Relaxed structures: F-43m BAs(110) on R-3m YOF(0001)

4 cells of BAs(110) on 5 of YOF(0001), with [1-10] along [10-10]; the film is strained by −1.0% and −3.0% in the plane and +0.5% along its normal. The learned potential PET-MAD placed the film on the substrate, for up to three pairs of terminations. DFT then relaxed up to 6 Å on each side of the interface, with the rest of the substrate held and the rest of the film rigid, and the same atoms of each slab alone.

The interface (56 As, 56 B, 30 F, 30 O and 30 Y atoms), relaxed in r2SCAN+rVV10:
202
Lattice="0 6.5576 0 -9.4651 -3.2788 0 0 0 56" pbc="T T F"
F -7.569 -2.182 7.085
F -9.463 1.097 7.085
F -5.676 1.097 7.085
F -1.891 1.097 7.085
F -3.784 4.375 7.085
Y -5.679 -1.093 8.148
Y -7.572 2.186 8.148
Y -3.786 2.186 8.148
Y 0 2.185 8.148
Y -1.893 5.464 8.148
O -9.464 -3.279 8.719
O -7.571 0 8.719
O -3.784 0 8.719
O -5.678 3.279 8.719
O -1.891 3.279 8.719
O -5.679 -1.092 10.404
O -7.572 2.186 10.404
O -3.786 2.186 10.404
O 0.001 2.186 10.404
O -1.893 5.465 10.404
Y -7.573 0.001 10.966
Y -3.787 0 10.966
Y -0.001 0 10.966
Y -5.68 3.279 10.966
Y -1.894 3.279 10.966
F -7.572 -2.186 12.026
F -5.679 1.093 12.026
F -1.893 1.093 12.026
F -3.786 4.372 12.026
F 0 4.372 12.026
F -7.572 0 13.382
F -3.786 0 13.382
F 0 0 13.382
F -5.679 3.279 13.382
F -1.893 3.279 13.382
Y -7.572 -2.186 14.428
Y -5.679 1.093 14.428
Y -1.893 1.093 14.428
Y -3.786 4.372 14.428
Y 0 4.372 14.428
O -5.679 -1.093 14.984
O -7.572 2.186 14.984
O -3.786 2.186 14.984
O 0 2.186 14.984
O -1.893 5.465 14.984
O -7.572 -2.186 16.701
O -5.679 1.093 16.701
O -1.893 1.093 16.701
O -3.786 4.372 16.701
O 0 4.372 16.701
Y -5.679 -1.093 17.257
Y -7.572 2.186 17.257
Y -3.786 2.186 17.257
Y 0 2.186 17.257
Y -1.893 5.465 17.257
F -7.572 0 18.303
F -3.786 0 18.303
F 0 0 18.303
F -5.679 3.279 18.303
F -1.893 3.279 18.303
F -5.696 -1.087 19.644
F -9.451 -1.122 19.654
F -7.581 2.2 19.684
F -3.78 2.198 19.673
F -1.904 5.458 19.651
Y -7.583 0.029 20.714
Y -3.788 0.026 20.694
Y -9.438 3.242 20.708
Y -5.674 3.283 20.731
Y -1.944 3.257 20.713
O -5.673 1.097 21.243
O -0.081 4.309 21.246
O -7.543 -2.141 21.303
O -1.829 1.048 21.267
O -3.834 4.437 21.264
O -3.778 0.114 22.979
O -7.569 0.164 22.976
O -9.324 3.132 22.964
O -5.65 3.223 23.018
O -2.104 3.217 22.966
Y -7.541 -2.12 23.515
Y -1.769 0.997 23.515
Y -0.167 4.284 23.525
Y -3.845 4.497 23.54
Y -5.685 1.064 23.567
F -9.435 -1.123 24.056
F -5.775 -1.074 24.441
F -1.915 5.458 24.473
F -6.769 2.262 25.357
F -1.966 2.169 25.522
As -8.753 -2.722 26.533
As -8.745 0.617 26.525
As -4.043 0.614 26.525
As -3.985 3.839 26.543
B -7.502 2.229 26.69
B -2.776 2.206 26.739
B -7.755 -1.055 26.983
B -3.013 -1.036 26.978
As -6.29 -1.049 28.341
B -5.104 0.589 28.335
As -6.287 2.227 28.322
B -5.106 3.867 28.32
B -0.374 3.866 28.331
As -1.549 5.52 28.344
B -0.367 0.609 28.35
As -1.564 2.23 28.364
As -8.655 -2.692 30.03
As -8.66 0.599 30.023
As -3.929 0.591 30.027
B -7.452 2.231 30.028
B -2.732 2.232 30.045
As -3.931 3.871 30.021
B -7.473 -1.047 30.051
B -2.736 5.511 30.054
As -6.291 -1.047 31.729
B -5.091 0.592 31.73
B -0.358 0.592 31.73
As -6.291 2.232 31.729
As -1.559 2.232 31.729
B -5.091 3.871 31.73
B -0.358 3.871 31.73
As -1.559 5.511 31.729
As -8.658 -2.686 33.428
B -7.457 -1.048 33.429
As -8.658 0.592 33.428
As -3.925 0.592 33.428
B -7.457 2.231 33.429
B -2.725 2.231 33.429
As -3.925 3.871 33.428
B -2.725 5.51 33.429
As -6.291 -1.047 35.128
B -5.091 0.592 35.128
B -0.358 0.592 35.128
As -6.291 2.232 35.128
As -1.559 2.232 35.128
B -5.091 3.871 35.128
B -0.358 3.871 35.128
As -1.559 5.511 35.128
As -8.658 -2.686 36.827
B -7.457 -1.048 36.828
As -8.658 0.592 36.827
As -3.925 0.592 36.827
B -7.457 2.231 36.828
B -2.725 2.231 36.828
As -3.925 3.871 36.827
B -2.725 5.51 36.828
As -6.291 -1.047 38.526
B -5.091 0.592 38.527
B -0.358 0.592 38.527
As -6.291 2.232 38.526
As -1.559 2.232 38.526
B -5.091 3.871 38.527
B -0.358 3.871 38.527
As -1.559 5.511 38.526
As -8.658 -2.686 40.226
B -7.457 -1.048 40.226
As -8.658 0.592 40.226
As -3.925 0.592 40.226
B -7.457 2.231 40.226
B -2.725 2.231 40.226
As -3.925 3.871 40.226
B -2.725 5.51 40.226
As -6.291 -1.047 41.925
B -5.091 0.592 41.925
B -0.358 0.592 41.925
As -6.291 2.232 41.925
As -1.559 2.232 41.925
B -5.091 3.871 41.925
B -0.358 3.871 41.925
As -1.559 5.511 41.925
As -8.658 -2.686 43.624
B -7.457 -1.048 43.625
As -8.658 0.592 43.624
As -3.925 0.592 43.624
B -7.457 2.231 43.625
B -2.725 2.231 43.625
As -3.925 3.871 43.624
B -2.725 5.51 43.625
As -6.296 -1.046 45.325
B -5.095 0.592 45.304
B -0.362 0.592 45.304
As -6.296 2.233 45.325
As -1.563 2.233 45.325
B -5.095 3.87 45.304
B -0.362 3.87 45.304
As -1.563 5.511 45.325
As -8.647 -2.688 47.016
B -7.462 -1.049 47.039
As -8.647 0.591 47.016
As -3.915 0.591 47.016
B -7.462 2.229 47.039
B -2.73 2.229 47.039
As -3.915 3.87 47.016
B -2.73 5.508 47.039
B -5.383 0.59 48.351
B -0.65 0.59 48.351
B -5.383 3.869 48.351
B -0.65 3.869 48.351
As -6.395 -1.05 48.905
As -6.395 2.229 48.905
As -1.663 2.229 48.905
As -1.663 5.508 48.905

The strained slab of F-43m BAs(110) alone (56 As and 56 B atoms), relaxed in r2SCAN+rVV10:
112
Lattice="0 6.5576 0 -9.4651 -3.2788 0 0 0 35.84" pbc="T T F"
As -8.821 -2.694 6.68
As -8.821 0.585 6.68
As -4.088 0.585 6.68
As -4.089 3.864 6.679
B -7.81 -1.055 7.24
B -3.077 -1.055 7.239
B -7.809 2.224 7.239
B -3.077 2.225 7.239
As -6.33 -1.055 8.578
B -5.144 0.585 8.561
B -0.412 0.585 8.561
As -6.33 2.224 8.577
As -1.598 2.224 8.578
B -5.144 3.863 8.561
B -0.412 3.863 8.561
As -1.597 5.503 8.578
As -8.711 -2.695 10.264
B -7.513 -1.056 10.291
As -8.711 0.583 10.263
As -3.978 0.583 10.264
B -7.513 2.223 10.291
B -2.781 2.223 10.291
As -3.979 3.862 10.264
B -2.781 5.502 10.291
As -6.339 -1.056 11.973
B -5.138 0.583 11.973
B -0.406 0.583 11.973
As -6.339 2.223 11.973
As -1.606 2.223 11.973
B -5.138 3.862 11.973
B -0.406 3.861 11.973
As -1.606 5.501 11.973
As -8.705 -2.696 13.672
B -7.505 -1.057 13.672
As -8.705 0.583 13.672
As -3.973 0.583 13.672
B -7.505 2.222 13.672
B -2.772 2.222 13.672
As -3.973 3.862 13.672
B -2.772 5.501 13.672
As -6.339 -1.056 15.371
B -5.138 0.583 15.372
B -0.406 0.583 15.372
As -6.339 2.223 15.371
As -1.606 2.223 15.371
B -5.138 3.862 15.372
B -0.406 3.861 15.372
As -1.606 5.501 15.371
As -8.705 -2.696 17.07
B -7.505 -1.057 17.071
As -8.705 0.583 17.07
As -3.973 0.583 17.07
B -7.505 2.222 17.071
B -2.772 2.222 17.071
As -3.973 3.862 17.07
B -2.772 5.501 17.071
As -6.339 -1.056 18.77
B -5.138 0.583 18.77
B -0.406 0.583 18.77
As -6.339 2.223 18.77
As -1.606 2.223 18.77
B -5.138 3.862 18.77
B -0.406 3.861 18.77
As -1.606 5.501 18.77
As -8.705 -2.696 20.469
B -7.505 -1.057 20.47
As -8.705 0.583 20.469
As -3.973 0.583 20.469
B -7.505 2.222 20.47
B -2.772 2.222 20.47
As -3.973 3.862 20.469
B -2.772 5.501 20.47
As -6.339 -1.056 22.168
B -5.138 0.583 22.169
B -0.406 0.583 22.169
As -6.339 2.223 22.168
As -1.606 2.223 22.168
B -5.138 3.862 22.169
B -0.406 3.861 22.169
As -1.606 5.501 22.168
As -8.705 -2.696 23.867
B -7.505 -1.057 23.868
As -8.705 0.583 23.867
As -3.973 0.583 23.867
B -7.505 2.222 23.868
B -2.772 2.222 23.868
As -3.973 3.862 23.867
B -2.772 5.501 23.868
B -5.142 0.582 25.547
B -0.41 0.582 25.547
B -5.142 3.861 25.547
B -0.41 3.861 25.547
As -6.343 -1.055 25.568
As -6.343 2.224 25.568
As -1.611 2.224 25.568
As -1.611 5.502 25.568
As -8.695 -2.697 27.259
B -7.51 -1.059 27.282
As -8.695 0.582 27.259
As -3.962 0.582 27.259
B -7.51 2.22 27.282
B -2.777 2.22 27.282
As -3.962 3.861 27.259
B -2.777 5.499 27.282
B -5.43 0.581 28.595
B -0.698 0.581 28.595
B -5.43 3.859 28.595
B -0.698 3.859 28.595
As -6.443 -1.059 29.149
As -6.443 2.22 29.149
As -1.71 2.22 29.149
As -1.71 5.498 29.149
